Relaxed surfaces of AlY3 (Pm-3m)

Miller indices refer to the conventional cell with roughly a = 4.9 Å. A slab's termination, or an adsorbate's site, needn't be the most stable one. Unless it was free, the lattice is the bulk crystal's, which may come from another functional.

A (100) slab with Y4 beyond the crystal's formula (4 Al and 16 Y atoms, net moment 3.5 μB), relaxed in r2SCAN:
20
Lattice="4.7941 0 0 0 9.5881 0 0 0 24.8881" pbc="T T F"
Y 0 0 7.191
Y 2.397 2.821 7.497
Y 2.397 6.767 7.497
Al 0 4.794 8.12
Y 2.397 0 9.625
Y 0 2.278 10.012
Y 0 7.31 10.012
Y 2.397 4.794 10.275
Al 0 0 12.444
Y 2.397 2.121 12.444
Al 0 4.794 12.444
Y 2.397 7.467 12.444
Y 2.397 4.794 14.613
Y 0 2.278 14.876
Y 0 7.31 14.876
Y 2.397 0 15.263
Al 0 4.794 16.768
Y 2.397 2.821 17.391
Y 2.397 6.767 17.391
Y 0 0 17.697

A (100) slab with AlY beyond the crystal's formula (3 Al and 7 Y atoms, net moment 1.1 μB), relaxed in r2SCAN:
10
Lattice="4.7941 0 0 0 4.7941 0 0 0 24.8881" pbc="T T F"
Y 2.397 2.397 7.459
Al 0 0 7.921
Y 2.397 0 9.993
Y 0 2.397 9.993
Al 0 0 12.444
Y 2.397 2.397 12.444
Y 2.397 0 14.895
Y 0 2.397 14.895
Al 0 0 16.967
Y 2.397 2.397 17.429

A (100) slab with Y6 beyond the crystal's formula (1 Al and 9 Y atoms, net moment 1.1 μB), relaxed in r2SCAN:
10
Lattice="4.7941 0 0 0 4.7941 0 0 0 24.8881" pbc="T T F"
Y 0 0 7.295
Y 2.397 2.397 7.596
Y 2.397 0 10.008
Y 0 2.397 10.008
Al 0 0 12.444
Y 2.397 2.397 12.444
Y 2.397 0 14.88
Y 0 2.397 14.88
Y 2.397 2.397 17.292
Y 0 0 17.593

A (100) slab with Al2Y2 beyond the crystal's formula (6 Al and 14 Y atoms, net moment 3.5 μB), relaxed in r2SCAN:
20
Lattice="4.7941 0 0 0 9.5881 0 0 0 24.8881" pbc="T T F"
Y 2.397 4.794 7.619
Y 0 2.021 7.719
Y 0 7.568 7.719
Al 2.397 0 8.299
Al 0 4.794 9.947
Y 2.397 2.527 10.014
Y 2.397 7.061 10.014
Al 0 0 10.14
Y 2.397 0 12.444
Y 0 2.307 12.444
Y 2.397 4.794 12.444
Y 0 7.281 12.444
Al 0 0 14.748
Y 2.397 2.527 14.874
Al 0 4.794 14.941
Y 2.397 7.061 14.874
Al 2.397 0 16.589
Y 0 2.021 17.169
Y 0 7.568 17.169
Y 2.397 4.794 17.269

A (100) slab with Y2 beyond the crystal's formula (2 Al and 8 Y atoms, net moment 6.3 μB), relaxed in r2SCAN:
10
Lattice="4.7941 0 0 0 4.7941 0 0 0 24.8881" pbc="T T F"
Y 2.397 0 7.721
Y 0 2.397 7.721
Al 0 0 9.994
Y 2.397 2.397 10.027
Y 2.397 0 12.444
Y 0 2.397 12.444
Al 0 0 14.894
Y 2.397 2.397 14.861
Y 2.397 0 17.167
Y 0 2.397 17.167
